Relaxed structures from a DFT study of the gas-phase ligand exchange Rh(CH2CHCH2)(CO)2 + Zn(C2H5)2 → Rh(C2H5)(CO)2 + Zn(CH2CHCH2)(C2H5)

They can include metastable forms and fragments. Learned potentials proposed many of the starting structures.

The reactants' complex (9 C, 15 H, 2 O, 1 Rh and 1 Zn atoms, singlet), relaxed in ωB97X-D3(BJ):
28
pbc="F F F"
Rh -0.386 1.45 0.527
C 0.607 1.024 2.407
H 0.533 2.019 2.865
H 0.321 0.186 3.048
C 1.524 0.808 1.356
H 1.825 -0.219 1.118
C 1.748 1.818 0.396
H 2.327 1.581 -0.499
H 1.761 2.869 0.711
C -0.856 2.112 -1.191
O -1.149 2.543 -2.204
C -2.159 1.166 1.171
O -3.21 1.03 1.584
Zn -0.301 -1.032 -0.725
C -1.818 -1.919 0.176
H -1.993 -2.867 -0.367
H -2.745 -1.335 0.04
C -1.606 -2.227 1.666
H -0.718 -2.861 1.83
H -1.453 -1.31 2.259
H -2.464 -2.757 2.117
C 1.305 -0.895 -1.871
H 1.416 -1.899 -2.324
H 2.202 -0.773 -1.236
C 1.32 0.157 -2.987
H 0.437 0.078 -3.644
H 2.21 0.07 -3.637
H 1.322 1.184 -2.586
